Relaxed surfaces of MnCo10B3 (Fm-3m)

Miller indices refer to the conventional cell with roughly a = 10.4 Å. A slab's termination, or an adsorbate's site, needn't be the most stable one. Unless it was free, the lattice is the bulk crystal's, which may come from another functional.

A (210) slab (30 B, 100 Co and 10 Mn atoms, net moment 182.5 μB), relaxed in r2SCAN with the first 49 atoms held:
140
Lattice="10.3722 0 0 -5.1861 11.5965 0 0 0 26.1466" pbc="T T F"
Co 3.959 3.966 10.951
Co 6.413 3.966 10.951
B 5.186 8.257 11.221
B 2.905 2.319 11.5
B 7.468 2.319 11.5
Co 5.186 6.177 11.478
Co 0 10.058 11.522
B 0 7.978 11.779
Co 3.959 0.673 12.049
Co 6.413 0.673 12.049
Co -1.227 6.409 12.173
Co 1.227 6.409 12.173
Co 1.745 3.88 12.28
Co 8.627 3.88 12.28
Co -3.441 7.738 12.258
Co 3.441 7.738 12.258
Co 5.186 11.575 12.28
B 5.186 4.36 12.52
Mn -2.593 10.437 12.66
Mn 2.593 10.437 12.66
B 0 4.917 12.799
Co 3.441 5.397 13.039
Co 6.931 5.397 13.039
Co 5.186 9.299 13.039
Co 1.745 1.539 13.061
Co 8.627 1.539 13.061
Co 3.959 2.868 13.146
Co 6.413 2.868 13.146
Co -1.227 8.604 13.271
Co 1.227 8.604 13.271
B 5.186 1.299 13.541
Co 0 3.1 13.841
B -2.282 6.958 13.819
B 2.282 6.958 13.819
Co 0 10.816 13.797
B 0 1.02 14.098
Co -1.227 5.312 14.368
Co 1.227 5.312 14.368
Co -3.959 11.048 14.492
Co 3.959 11.048 14.492
Co 3.441 0.78 14.578
Co 6.931 0.78 14.578
Co 5.186 4.617 14.6
Co -3.441 8.519 14.6
Co 3.441 8.519 14.6
B 0 8.999 14.84
Mn 2.593 3.479 14.979
Mn 7.779 3.479 14.979
B 5.186 9.556 15.118
B 5.186 10.073 7.355
Co 3.871 8.632 7.553
Co 6.501 8.632 7.553
Co 5.186 2.327 7.76
Co 3.361 6.168 7.849
Co 7.011 6.168 7.849
Co -1.614 10.043 7.763
Co 1.614 10.043 7.763
Mn 2.635 1.157 8.003
Mn 7.737 1.157 8.003
B 0 6.566 8.003
B 5.186 7.19 8.08
Co 5.186 0.062 8.379
Co -1.243 5.07 8.406
Co 1.243 5.07 8.406
Co -1.631 7.666 8.439
Co 1.631 7.666 8.439
Co 3.448 3.873 8.481
Co 6.924 3.873 8.481
Co -3.95 10.869 8.592
Co 3.95 10.869 8.592
B 0 3.547 8.943
Co 0 1.5 9.12
Co 5.186 5.439 9.21
B -2.861 9.264 9.161
B 2.861 9.264 9.161
B 5.186 3.365 9.502
Co 3.952 7.624 9.737
Co 6.42 7.624 9.737
Co 3.953 1.768 9.859
Co 6.419 1.768 9.859
Co 1.74 3.084 9.862
Co 8.632 3.084 9.862
Co 0 6.88 10.01
Co -1.742 10.844 9.993
Co 1.742 10.844 9.993
B 5.186 11.304 10.145
Mn -2.549 5.773 10.309
Mn 2.549 5.773 10.309
B 5.186 0.277 10.501
Co 1.727 0.768 10.703
Co 8.645 0.768 10.703
Co 0 4.632 10.714
Co -1.741 8.506 10.744
Co 1.741 8.506 10.744
Co -3.95 9.831 10.819
Co 3.95 9.831 10.819
Co 5.186 2.324 15.339
Co 3.426 6.176 15.39
Co 6.946 6.176 15.39
Co -1.746 10.03 15.355
Co 1.746 10.03 15.355
Co -1.23 7.514 15.464
Co 1.23 7.514 15.464
Co 1.217 1.658 15.602
Co 9.155 1.658 15.602
B 0 5.912 15.86
B 2.271 0.003 16.137
B 8.102 0.003 16.137
Co 0 3.876 16.151
Co 5.186 7.745 16.207
B 5.186 5.687 16.364
Co -3.954 9.979 16.716
Co 3.954 9.979 16.716
Co 3.977 4.089 16.787
Co 6.395 4.089 16.787
Co 3.419 1.574 16.888
Co 6.953 1.574 16.888
Co -1.783 5.518 16.957
Co 1.783 5.518 16.957
Co 0 9.275 16.953
B 0 2.094 17.259
Mn -2.558 8.108 17.341
Mn 2.558 8.108 17.341
B 5.186 2.591 17.407
Co 1.775 3.11 17.578
Co 8.598 3.11 17.578
Co 0 6.95 17.592
Co -1.687 10.778 17.649
Co 1.687 10.778 17.649
Co 1.274 0.607 17.799
Co 9.098 0.607 17.799
Co 4.035 6.21 17.984
Co 6.338 6.21 17.984
B 5.186 10.68 18.07
Co 5.186 0.725 18.272
Co 5.186 8.535 18.339
B 2.863 4.615 18.356
B 7.509 4.615 18.356
Co 3.879 2.924 18.88
Co 6.493 2.924 18.88

A (211) slab (30 B, 100 Co and 10 Mn atoms, net moment 182 μB), relaxed in r2SCAN with the first 55 atoms held:
140
Lattice="7.3343 0 0 0 17.9652 0 0 0 25.1555" pbc="T T F"
Co 0 9.962 10.951
Co 2.433 15.95 10.971
Co 4.901 15.95 10.971
B 2.054 10.3 11.191
B 5.28 10.3 11.191
Co 1.932 8.274 11.261
Co 5.402 8.274 11.261
B 1.613 1.677 11.445
B 5.721 1.677 11.445
Co 1.735 3.703 11.374
Co 5.599 3.703 11.374
Co 3.667 2.015 11.684
Co 1.234 13.992 11.664
Co 6.1 13.992 11.664
B 3.667 7.665 12.122
Co 3.667 9.691 12.263
Co 2.433 0 12.396
Co 4.901 0 12.396
Co 0 0.869 12.376
Co 0 5.119 12.376
Co 2.433 5.988 12.356
Co 4.901 5.988 12.356
Mn 0 7.486 12.376
Co 2.468 11.977 12.376
Co 4.866 11.977 12.376
Mn 0 16.468 12.376
Co 3.667 14.263 12.49
B 3.667 16.288 12.631
Co 3.667 3.973 13.069
Co 1.234 9.962 13.089
Co 6.1 9.962 13.089
B 1.613 4.311 13.308
B 5.721 4.311 13.308
Co 1.735 2.286 13.378
Co 5.599 2.286 13.378
Co 1.932 15.679 13.492
Co 5.402 15.679 13.492
B 2.054 13.654 13.562
B 5.28 13.654 13.562
Co 2.433 8.003 13.781
Co 4.901 8.003 13.781
Co 0 13.992 13.801
B 0 1.677 14.239
Co 0 3.703 14.38
Co 1.234 0 14.473
Co 6.1 0 14.473
Mn 3.667 1.497 14.494
Co 1.199 5.988 14.494
Co 6.135 5.988 14.494
Mn 3.667 10.48 14.494
Co 1.234 11.977 14.514
Co 6.1 11.977 14.514
Co 3.667 12.846 14.494
Co 3.667 17.096 14.494
Co 0 8.274 14.607
Co 1.814 15.587 7.202
Co 5.52 15.587 7.202
B 1.719 13.548 7.308
B 5.616 13.548 7.308
Co 3.667 13.926 7.567
Co 3.667 3.585 7.992
B 3.667 1.509 8.104
Mn 0 1.551 8.149
Co 0 13.031 8.053
Co 0 17.089 8.12
Co 2.413 17.911 8.137
Co 4.921 17.911 8.137
Co 3.667 8.149 8.202
Mn 0 10.57 8.233
Co 2.418 11.908 8.211
Co 4.917 11.908 8.211
Co 2.541 5.869 8.333
Co 4.794 5.869 8.333
B 3.667 10.251 8.38
Co 3.667 15.928 8.806
Co 1.228 3.981 8.892
Co 6.107 3.981 8.892
B 1.598 16.283 9.08
B 5.736 16.283 9.08
B 1.973 7.665 9.245
B 5.362 7.665 9.245
Co 1.761 14.258 9.19
Co 5.573 14.258 9.19
Co 1.996 9.643 9.262
Co 5.338 9.643 9.262
Co 2.387 2.079 9.481
Co 4.948 2.079 9.481
Co 0 8.055 9.626
B 0 13.623 9.978
Co 1.202 0.01 10.243
Co 6.132 0.01 10.243
Mn 3.667 4.449 10.234
Co 1.256 11.977 10.22
Co 6.079 11.977 10.22
Co 0 15.672 10.165
Co 1.222 6.018 10.293
Co 6.112 6.018 10.293
Co 3.667 6.875 10.26
Co 3.667 11.098 10.261
Mn 3.667 13.443 10.28
Co 0 2.287 10.382
B 0 4.334 10.519
B 0 10.317 14.791
Co 0 15.965 15.129
Co 2.38 3.9 15.273
Co 4.954 3.9 15.273
B 2.056 16.321 15.416
B 5.278 16.321 15.416
Co 1.92 14.286 15.489
Co 5.414 14.286 15.489
Co 1.747 9.695 15.583
Co 5.587 9.695 15.583
B 1.598 7.671 15.674
B 5.736 7.671 15.674
Co 1.256 1.972 15.863
Co 6.078 1.972 15.863
Co 3.667 8.027 15.953
B 3.667 13.646 16.321
Co 2.503 0.074 16.532
Co 4.831 0.074 16.532
Mn 0 4.427 16.606
B 3.667 4.467 16.637
Co 2.413 6.034 16.604
Co 4.921 6.034 16.604
Co 0 6.851 16.63
Co 2.386 12.026 16.613
Co 4.948 12.026 16.613
Co 3.667 2.373 16.733
Co 0 10.973 16.719
Mn 0 13.484 16.721
Co 3.667 15.786 16.65
Co 3.667 10.027 17.216
Co 1.181 15.928 17.224
Co 6.154 15.928 17.224
B 1.702 10.375 17.472
B 5.632 10.375 17.472
Co 1.82 8.345 17.559
Co 5.514 8.345 17.559
Co 2.447 14.047 17.863
Co 4.887 14.047 17.863

A (311) slab (24 B, 80 Co and 8 Mn atoms, net moment 145.6 μB), relaxed in r2SCAN with the first 38 atoms held:
112
Lattice="7.3343 0 0 -3.6671 12.1625 0 0 0 26.6217" pbc="T T F"
B 3.667 8.978 11.054
Mn 0 8.845 11.335
B 1.613 2.963 11.429
B 5.721 2.963 11.429
Co 3.667 3.338 11.606
Co 2.433 7.368 11.576
Co 4.901 7.368 11.576
Co -1.234 11.408 11.606
Co 1.234 11.408 11.606
Co 0 6.516 11.747
Co 0 2.33 12.487
Co 3.667 5.507 12.629
Co -2.433 9.6 12.629
Co 2.433 9.6 12.629
Co 2.433 1.478 12.658
Co 4.901 1.478 12.658
B -1.613 5.882 12.805
B 1.613 5.882 12.805
Mn 0 0 12.899
Co 1.735 3.9 13.227
Co 5.599 3.9 13.227
B 0 12.03 13.181
Co 0 10.01 13.395
Co -1.199 7.74 13.681
Co 1.199 7.74 13.681
Co 0 5.469 13.967
Co -1.735 11.58 14.135
Co 1.735 11.58 14.135
B 0 3.45 14.181
Mn 3.667 3.317 14.463
B -1.613 9.598 14.557
B 1.613 9.598 14.557
Co 1.234 1.839 14.704
Co 6.1 1.839 14.704
Co 2.433 5.88 14.733
Co 4.901 5.88 14.733
Co 3.667 9.972 14.733
Co 3.667 0.987 14.875
Co 3.667 9.341 7.439
Co 2.544 6.556 7.648
Co 4.79 6.556 7.648
Co 3.667 4.23 7.694
Co -1.664 10.521 7.854
Co 1.664 10.521 7.854
Mn 0 2.117 8.242
B 3.667 2.213 8.165
B -1.983 8.497 8.238
B 1.983 8.497 8.238
Co 2.4 0.714 8.48
Co 4.935 0.714 8.48
Co -1.225 4.771 8.502
Co 1.225 4.771 8.502
Co 3.667 11.773 8.504
Co 0 8.864 8.612
Co 3.667 7.836 9.344
Co 2.389 3.017 9.431
Co 4.945 3.017 9.431
Co -1.245 7.009 9.535
Co 1.245 7.009 9.535
Co 0 11.076 9.517
B -2.059 11.43 9.699
B 2.059 11.43 9.699
Mn 3.667 5.433 9.773
B 0 5.406 10.047
Co -1.957 9.44 10.06
Co 1.957 9.44 10.06
Co 0 3.377 10.258
Co 1.184 1.114 10.523
Co 6.15 1.114 10.523
Co 3.667 11.001 10.86
Co 1.721 4.948 11.023
Co 5.613 4.948 11.023
Co 0 8.979 15.603
Co -1.225 4.068 15.746
Co 1.225 4.068 15.746
Co -2.437 8.114 15.809
Co 2.437 8.114 15.809
Co 3.667 12.134 15.751
B 2.029 0.367 15.946
B 5.305 0.367 15.946
Mn 0 6.655 16.014
B 3.667 6.521 16.349
Co -1.782 10.526 16.343
Co 1.782 10.526 16.343
Co 3.667 4.485 16.495
Co 2.477 2.2 16.828
Co 4.857 2.2 16.828
Co 0 12.085 17.061
Co 1.915 6.042 17.227
Co 5.419 6.042 17.227
B 0 10.057 17.261
B 2.063 4.065 17.652
B 5.271 4.065 17.652
Mn 3.667 9.953 17.749
Co -1.277 8.52 17.849
Co 1.277 8.52 17.849
Co 1.254 0.305 17.895
Co 6.081 0.305 17.895
Co 0 4.458 17.904
Co 3.667 7.476 18.149
Co 3.667 3.462 18.754
Co 0 6.651 18.782
Co -1.207 10.695 18.767
Co 1.207 10.695 18.767
Co 1.281 2.63 18.889
Co 6.053 2.63 18.889
B -1.959 7.042 18.982
B 1.959 7.042 18.982
B 0 1.145 19.065
Mn 3.667 1.084 19.106
Co 1.853 5.059 19.406
Co 5.481 5.059 19.406

A (210) slab (30 B, 100 Co and 10 Mn atoms, net moment 182.7 μB), relaxed in r2SCAN:
140
Lattice="10.3722 0 0 -5.1861 11.5965 0 0 0 25.8765" pbc="T T F"
Co 0.015 7.671 7.252
B -2.366 11.489 7.349
B -0.007 5.528 7.523
Co -1.129 9.973 7.642
Co 1.244 9.968 7.641
Co -1.263 4.004 7.825
Co 1.308 4.017 7.789
Co 1.829 1.501 8.034
Co 3.576 5.42 8.041
Co 5.112 9.267 7.993
Co 8.58 1.512 8.121
Co 6.793 5.409 8.05
B 5.232 2.085 8.26
B 0.04 2.536 8.323
Mn 2.66 8.049 8.302
Mn -2.639 8.109 8.258
Co 6.463 0.536 8.601
Co 4.032 0.633 8.616
Co 3.519 3.064 8.698
Co 6.895 3.055 8.721
Co 5.192 7.007 8.691
Co -3.45 10.671 8.686
Co 3.363 10.738 8.697
Co -1.245 6.246 8.857
Co 1.231 6.224 8.861
B -0.022 10.59 9.184
Co 0.011 0.749 9.437
B 2.31 4.627 9.427
B 8.085 4.637 9.436
Co 0.013 8.495 9.379
B 5.176 10.295 9.751
Co -1.207 2.975 9.997
Co 1.235 2.976 9.984
Co 3.94 8.724 10.17
Co 6.412 8.708 10.155
Co -1.732 10.059 10.216
Co 1.726 10.076 10.2
Co 5.199 2.295 10.28
Co 3.428 6.209 10.276
Co 6.943 6.214 10.281
B -0.003 6.687 10.415
Mn 2.637 1.115 10.56
Mn 7.751 1.115 10.582
B 5.171 7.237 10.805
Co 5.175 0.037 10.96
Co 3.439 3.873 11.024
Co 6.944 3.884 11.027
Co -1.727 7.697 11.027
Co 1.721 7.685 11.03
Co -1.215 5.18 11.081
Co 1.227 5.177 11.084
Co -3.959 10.905 11.236
Co 3.956 10.904 11.243
B 0.011 3.6 11.522
Co 0.016 1.506 11.696
Co 5.19 5.422 11.817
B -2.874 9.271 11.769
B 2.856 9.275 11.776
B 5.192 3.341 12.046
Co 3.94 7.641 12.348
Co 6.414 7.64 12.343
Co 3.951 1.767 12.439
Co 6.416 1.765 12.442
Co 1.75 3.082 12.521
Co 8.637 3.073 12.512
Co 0.005 6.924 12.549
Co -1.75 10.834 12.592
Co 1.744 10.83 12.606
B 5.186 11.327 12.826
Mn -2.578 5.802 12.934
Mn 2.578 5.795 12.942
B 5.186 0.27 13.05
Co 1.75 0.763 13.285
Co 8.628 0.766 13.27
Co -0.005 4.672 13.327
Co -1.75 8.515 13.356
Co 1.735 8.523 13.364
Co -3.951 9.829 13.437
Co 3.957 9.832 13.434
Co 3.958 3.956 13.533
Co 6.432 3.955 13.529
B 5.18 8.256 13.83
B 2.874 2.326 14.108
B 7.517 2.322 14.101
Co 5.182 6.174 14.06
Co -0.016 10.091 14.18
B -0.011 7.997 14.355
Co 3.959 0.691 14.64
Co 6.416 0.693 14.633
Co -1.721 3.911 14.846
Co 1.727 3.899 14.849
Co -1.227 6.42 14.793
Co 1.215 6.416 14.795
Co 3.428 7.712 14.85
Co -3.439 7.723 14.853
Co 5.197 11.559 14.917
B 5.201 4.359 15.072
Mn -2.637 10.481 15.317
Mn 2.621 10.481 15.294
B 0.003 4.91 15.461
Co 3.429 5.382 15.596
Co 6.945 5.388 15.601
Co 5.173 9.302 15.596
Co 1.732 1.537 15.661
Co 8.646 1.521 15.677
Co 3.96 2.889 15.722
Co 6.432 2.872 15.706
Co -1.235 8.62 15.893
Co 1.207 8.621 15.879
B 5.196 1.301 16.125
B -2.31 6.97 16.449
B 2.287 6.96 16.441
Co -0.011 10.847 16.439
Co -0.013 3.101 16.497
B 0.022 1.007 16.693
Co -1.231 5.372 17.015
Co 1.245 5.35 17.02
Co 3.45 0.925 17.191
Co 7.009 0.858 17.179
Co 5.181 4.59 17.185
Co -3.519 8.532 17.178
Co 3.477 8.542 17.155
Co -4.032 10.964 17.26
Co 3.909 11.061 17.276
Mn 2.639 3.488 17.619
Mn 7.712 3.547 17.575
B -0.04 9.061 17.554
B 5.14 9.511 17.617
Co 3.579 6.188 17.826
Co 6.796 6.176 17.836
Co -1.829 10.096 17.842
Co 1.793 10.084 17.756
Co 5.26 2.329 17.883
Co -1.308 7.579 18.088
Co 1.263 7.592 18.051
Co 1.129 1.624 18.234
Co 9.128 1.628 18.236
B 0.007 6.069 18.354
B 2.366 0.108 18.528
Co -0.015 3.926 18.624

A (111) slab (24 B, 80 Co and 8 Mn atoms, net moment 143.4 μB), relaxed in r2SCAN with the first 36 atoms held:
112
Lattice="7.3343 0 0 0 12.7033 0 0 0 26.2568" pbc="T T F"
Co 0 2.004 11.712
Co 1.932 5.35 11.712
Co 5.402 5.35 11.712
Co 3.667 8.355 11.712
Co 1.735 11.701 11.712
Co 5.599 11.701 11.712
Co 3.667 0.692 11.982
Co 2.433 2.83 11.982
Co 4.901 2.83 11.982
Co 0 7.044 11.982
Co 1.234 9.181 11.982
Co 6.1 9.181 11.982
B 1.613 0.931 12.32
B 5.721 0.931 12.32
B 3.667 4.489 12.32
B 2.054 7.283 12.32
B 5.28 7.283 12.32
B 0 10.84 12.32
Mn 0 4.234 12.5
Mn 3.667 10.586 12.5
Co 0 0 13.128
Co 3.667 6.352 13.128
Co 1.199 2.117 13.997
Co 6.135 2.117 13.997
Co 2.433 4.254 13.997
Co 4.901 4.254 13.997
Co 1.234 6.332 13.997
Co 6.1 6.332 13.997
Co 2.468 8.469 13.997
Co 4.866 8.469 13.997
Co 1.234 10.606 13.997
Co 6.1 10.606 13.997
Co 2.433 12.683 13.997
Co 4.901 12.683 13.997
Co 0 4.234 14.866
Co 3.667 10.586 14.866
Co 0 8.468 7.096
Co 2.465 0.053 8.087
Co 4.869 0.053 8.087
Co 1.282 2.107 8.097
Co 6.052 2.107 8.097
Co 2.481 4.195 8.088
Co 4.854 4.195 8.088
Co 1.183 6.447 8.08
Co 6.151 6.447 8.08
Co 2.347 8.459 8.07
Co 4.987 8.459 8.07
Co 1.161 10.504 8.08
Co 6.174 10.504 8.08
Co 3.667 6.372 8.725
Co 0 12.683 8.741
Mn 3.667 2.117 9.16
Mn 0 8.469 9.455
B 0 1.848 9.686
B 2.05 5.426 9.676
B 5.284 5.426 9.676
B 3.667 8.237 9.667
B 1.618 11.761 9.68
B 5.716 11.761 9.68
Co 0 5.651 10.046
Co 2.438 9.877 10.045
Co 4.896 9.877 10.045
Co 3.667 12.006 10.049
Co 1.227 3.526 10.053
Co 6.107 3.526 10.053
Co 1.766 1.017 10.278
Co 5.568 1.017 10.278
Co 3.667 4.318 10.271
Co 1.954 7.345 10.295
Co 5.38 7.345 10.295
Co 0 10.718 10.301
Mn 3.667 6.377 15.496
Mn 0 12.679 15.504
B 1.625 3.298 15.714
B 5.709 3.298 15.714
B 0 6.106 15.715
B 2.029 9.635 15.694
B 5.306 9.635 15.694
B 3.667 12.485 15.696
Co 2.405 1.401 16.027
Co 4.929 1.401 16.027
Co 3.667 3.567 16.027
Co 1.249 7.734 16.03
Co 6.085 7.734 16.03
Co 0 9.92 16.021
Co 0 2.197 16.226
Co 1.764 5.249 16.227
Co 5.57 5.249 16.227
Co 3.667 8.581 16.269
Co 1.929 11.593 16.266
Co 5.405 11.593 16.266
Co 1.536 3.347 17.725
Co 5.798 3.347 17.725
Co 0 5.99 17.724
Co 1.986 9.615 17.709
Co 5.348 9.615 17.709
Co 3.667 12.538 17.713
Co 1.265 0.724 17.924
Co 6.07 0.724 17.924
Co 3.667 4.896 17.913
Co 2.409 7.083 17.925
Co 4.926 7.083 17.925
Co 0 11.248 17.93
B 0 2.235 18.234
B 1.734 5.232 18.237
B 5.6 5.232 18.237
B 3.667 8.642 18.305
B 1.982 11.558 18.302
B 5.352 11.558 18.302
Mn 3.667 2.188 18.355
Mn 0 8.39 18.379
Co 3.667 10.589 19.009

A (211) slab (30 B, 100 Co and 10 Mn atoms, net moment 182.5 μB), relaxed in r2SCAN:
140
Lattice="7.3343 0 0 0 17.9652 0 0 0 24.7526" pbc="T T F"
Co 1.816 15.586 7.188
Co 5.519 15.586 7.188
B 1.713 13.547 7.293
B 5.621 13.547 7.293
Co 3.667 13.921 7.55
Co 1.245 7.945 7.593
Co 6.09 7.945 7.593
Co 3.667 3.627 7.973
Co 0 13.007 8.036
B 3.667 1.524 8.092
Mn 0 1.564 8.137
Mn 0 10.493 8.103
Co 0 17.093 8.099
Co 2.417 17.915 8.113
Co 4.918 17.915 8.113
Co 3.667 8.151 8.194
Co 2.41 11.912 8.198
Co 4.925 11.912 8.198
Co 2.511 5.896 8.282
Co 4.824 5.896 8.282
B 3.667 10.27 8.404
Co 3.667 15.926 8.786
Co 1.242 4.037 8.913
Co 6.093 4.037 8.913
B 1.6 16.284 9.064
B 5.734 16.284 9.064
Co 1.967 9.65 9.221
Co 5.367 9.65 9.221
Co 1.759 14.253 9.176
Co 5.575 14.253 9.176
B 2.062 7.625 9.387
B 5.273 7.625 9.387
Co 2.381 2.109 9.451
Co 4.954 2.109 9.451
Co 0 8.026 9.593
B 0 13.622 9.959
Co 0 15.665 10.137
Co 1.199 0.025 10.198
Co 6.135 0.025 10.198
Mn 3.667 4.459 10.217
Co 1.241 11.968 10.203
Co 6.093 11.968 10.203
Co 1.221 6.002 10.347
Co 6.113 6.002 10.347
Co 3.667 6.844 10.319
Co 3.667 11.071 10.255
Mn 3.667 13.424 10.261
Co 0 2.318 10.366
B 0 4.333 10.565
Co 0 9.963 10.967
Co 2.433 15.954 10.956
Co 4.901 15.954 10.956
B 2.049 10.308 11.164
B 5.285 10.308 11.164
Co 1.922 8.287 11.299
Co 5.412 8.287 11.299
B 1.632 1.686 11.387
B 5.702 1.686 11.387
Co 1.744 3.722 11.408
Co 5.591 3.722 11.408
Co 3.667 2.024 11.644
Co 1.231 13.983 11.66
Co 6.103 13.983 11.66
B 3.667 7.672 12.154
Co 0 0.865 12.316
Co 3.667 9.707 12.285
Mn 0 16.473 12.332
Co 2.434 0.002 12.351
Co 4.901 0.002 12.351
Co 0 5.124 12.437
Co 2.434 5.986 12.402
Co 4.901 5.986 12.402
Mn 0 7.48 12.421
Co 2.468 11.977 12.376
Co 4.867 11.977 12.376
Co 3.667 14.247 12.468
B 3.667 16.282 12.599
Co 3.667 3.965 13.109
Co 1.231 9.971 13.092
Co 6.103 9.971 13.092
Co 1.744 2.266 13.345
Co 5.591 2.266 13.345
B 1.632 4.303 13.366
B 5.702 4.303 13.366
Co 1.922 15.666 13.453
Co 5.412 15.666 13.453
B 2.049 13.645 13.588
B 5.285 13.645 13.588
Co 2.433 7.999 13.796
Co 4.901 7.999 13.796
Co 0 13.99 13.786
B 0 1.656 14.187
Co 0 3.67 14.387
Co 3.667 17.11 14.434
Co 1.221 17.952 14.405
Co 6.113 17.952 14.405
Mn 3.667 1.529 14.535
Mn 3.667 10.53 14.491
Co 3.667 12.883 14.498
Co 1.199 5.964 14.554
Co 6.135 5.964 14.554
Co 0 8.289 14.616
Co 1.241 11.986 14.55
Co 6.093 11.986 14.55
B 0 10.332 14.794
Co 0 15.927 15.16
Co 2.381 3.88 15.301
Co 4.954 3.88 15.301
B 2.062 16.328 15.366
B 5.273 16.328 15.366
Co 1.967 14.304 15.532
Co 5.367 14.304 15.532
Co 1.759 9.701 15.577
Co 5.575 9.701 15.577
B 1.6 7.67 15.689
B 5.734 7.67 15.689
Co 1.242 1.951 15.839
Co 6.093 1.951 15.839
Co 3.667 8.028 15.966
B 3.667 13.684 16.349
Co 2.511 0.092 16.47
Co 4.824 0.092 16.47
Mn 0 4.424 16.615
Co 2.417 6.038 16.639
Co 4.918 6.038 16.639
Co 2.41 12.042 16.554
Co 4.925 12.042 16.554
Mn 0 13.46 16.649
Co 3.667 15.803 16.559
B 3.667 4.464 16.661
Co 0 6.86 16.654
Co 0 10.947 16.716
Co 3.667 2.362 16.78
Co 3.667 10.033 17.203
Co 1.245 16.009 17.159
Co 6.09 16.009 17.159
B 1.713 10.407 17.46
B 5.621 10.407 17.46
Co 1.816 8.368 17.565
Co 5.519 8.368 17.565

A (331) slab (30 B, 100 Co and 10 Mn atoms, net moment 180.5 μB), relaxed in r2SCAN with the first 53 atoms held:
140
Lattice="7.3343 0 0 3.6671 15.9847 0 0 0 26.3636" pbc="T T F"
Co 7.334 5.138 11.086
Co 7.334 1.116 11.282
Co 3.667 6.455 11.327
Co 4.866 11.778 11.304
Co 9.802 11.778 11.304
Co 3.667 2.434 11.522
B 2.054 1.211 11.685
B 5.28 1.211 11.685
Mn 3.667 9.254 11.899
B 7.334 8.951 11.971
Co 3.667 0.045 12.085
Co 1.234 3.098 12.082
Co 6.1 3.098 12.082
Co 6.1 13.76 12.105
Co 8.568 13.76 12.105
Co 5.599 7.925 12.212
Co 9.07 7.925 12.212
Co 1.735 5.536 12.775
Co 5.599 5.536 12.775
Co 6.1 10.363 12.906
Co 8.568 10.363 12.906
Co 3.667 13.416 12.903
Co 4.901 15.686 12.883
Co 9.767 15.686 12.883
B 7.334 4.51 13.017
Mn 3.667 4.206 13.089
B 5.28 12.249 13.303
B 9.388 12.249 13.303
Co 3.667 11.027 13.466
Co 2.468 1.683 13.684
Co 4.866 1.683 13.684
Co 3.667 7.006 13.661
Co 7.334 12.344 13.706
Co 7.334 8.323 13.901
B 5.721 7.101 14.064
B 8.948 7.101 14.064
Mn 7.334 15.143 14.279
B 3.667 14.84 14.35
Co 1.234 3.664 14.484
Co 6.1 3.664 14.484
Co 7.334 5.934 14.464
Co 2.433 8.987 14.462
Co 4.901 8.987 14.462
Co 5.402 13.814 14.592
Co 9.266 13.814 14.592
Co 5.402 11.425 15.155
Co 9.266 11.425 15.155
Co 1.234 0.267 15.285
Co 6.1 0.267 15.285
Co 3.667 3.32 15.283
Co 2.433 5.59 15.263
Co 4.901 5.59 15.263
B 3.667 10.399 15.397
B 3.667 13.216 7.329
Mn 7.334 13.407 7.285
Co 5.275 12.073 7.477
Co 9.394 12.073 7.477
Co 1.213 2.132 7.568
Co 6.121 2.132 7.568
Co 3.667 1.702 8.1
Co 5.302 9.721 8.053
Co 9.367 9.721 8.053
Co 4.919 14.517 8.204
Co 9.75 14.517 8.204
Co 2.434 3.961 8.254
Co 4.9 3.961 8.254
Mn 7.334 8.363 8.339
B 2.074 0.417 8.439
B 5.26 0.417 8.439
B 3.667 8.654 8.37
Co 7.334 11.105 8.712
Co 7.334 15.297 8.712
Co 7.334 0.548 8.912
Co 6.147 5.885 8.955
Co 8.522 5.885 8.955
Co 3.667 12.538 9.216
Mn 7.334 3.538 9.294
B 5.303 11.301 9.301
B 9.366 11.301 9.301
B 3.667 3.094 9.645
Co 2.416 7.822 9.68
Co 4.918 7.822 9.68
Co 3.667 10.155 9.748
Co 6.112 13.177 9.687
Co 8.556 13.177 9.687
Co 1.9 2.051 9.822
Co 5.435 2.051 9.822
Co 5.6 15.655 10.374
Co 9.069 15.655 10.374
Co 7.334 7.534 10.542
Co 6.111 9.793 10.472
Co 8.558 9.793 10.472
Co 2.425 4.486 10.557
Co 4.909 4.486 10.557
B 7.334 14.611 10.601
Mn 3.667 14.327 10.722
B 1.618 6.37 10.94
B 5.716 6.37 10.94
Mn 7.334 10.074 15.491
B 2.047 2.136 15.693
B 5.288 2.136 15.693
Co 3.667 0.933 15.824
Co 7.334 12.971 16.043
Co 7.334 2.257 16.073
Co 6.16 7.584 16.056
Co 8.508 7.584 16.056
Co 3.667 14.198 16.289
B 5.307 13.001 16.413
B 9.362 13.001 16.413
B 3.667 4.801 16.736
Mn 7.334 5.072 16.67
Co 2.372 9.557 16.861
Co 4.963 9.557 16.861
Co 6.08 14.923 16.895
Co 8.588 14.923 16.895
Co 1.951 3.722 16.952
Co 5.384 3.722 16.952
Co 3.667 11.717 17.014
Co 1.963 1.337 17.547
Co 5.371 1.337 17.547
Co 6.162 11.452 17.519
Co 8.506 11.452 17.519
Co 2.379 6.176 17.652
Co 4.955 6.176 17.652
Co 7.334 9.253 17.737
B 3.667 0.281 17.769
Mn 3.667 15.967 17.907
B 5.743 8.043 18.017
B 8.925 8.043 18.017
Co 3.667 8.068 18.124
Co 7.334 2.723 18.337
Co 7.334 6.834 18.29
Co 4.853 13.424 18.292
Co 9.816 13.424 18.292
Co 3.667 4.21 18.69
B 1.997 2.91 18.819
B 5.338 2.91 18.819
Co 1.179 4.76 19.04
Co 6.156 4.76 19.04
Co 3.667 1.84 19.1
